Relaxed crystal structures

Cs2AgCeCl6 (Fm-3m), relaxed in r2SCAN+rVV10:
{"group": "Fm-3m", "cell": {"a": 10.826}, "sites": [["Cs", "8c", 0.25, 0.25, 0.25], ["Ag", "4a", 0, 0, 0], ["Ce", "4b", 0.5, 0.5, 0.5], ["Cl", "24e", 0.2481, 0, 0]]}

Cs2LiCeCl6 (Fm-3m), relaxed in r2SCAN+rVV10:
{"group": "Fm-3m", "cell": {"a": 10.571}, "sites": [["Cs", "8c", 0.25, 0.25, 0.25], ["Li", "4a", 0, 0, 0], ["Ce", "4b", 0.5, 0.5, 0.5], ["Cl", "24e", 0.2414, 0, 0]]}

Cs2LiAlBr6 (Fm-3m), relaxed in r2SCAN+rVV10:
{"group": "Fm-3m", "cell": {"a": 10.575}, "sites": [["Cs", "8c", 0.25, 0.25, 0.25], ["Li", "4a", 0, 0, 0], ["Al", "4b", 0.5, 0.5, 0.5], ["Br", "24e", 0.2618, 0, 0]]}
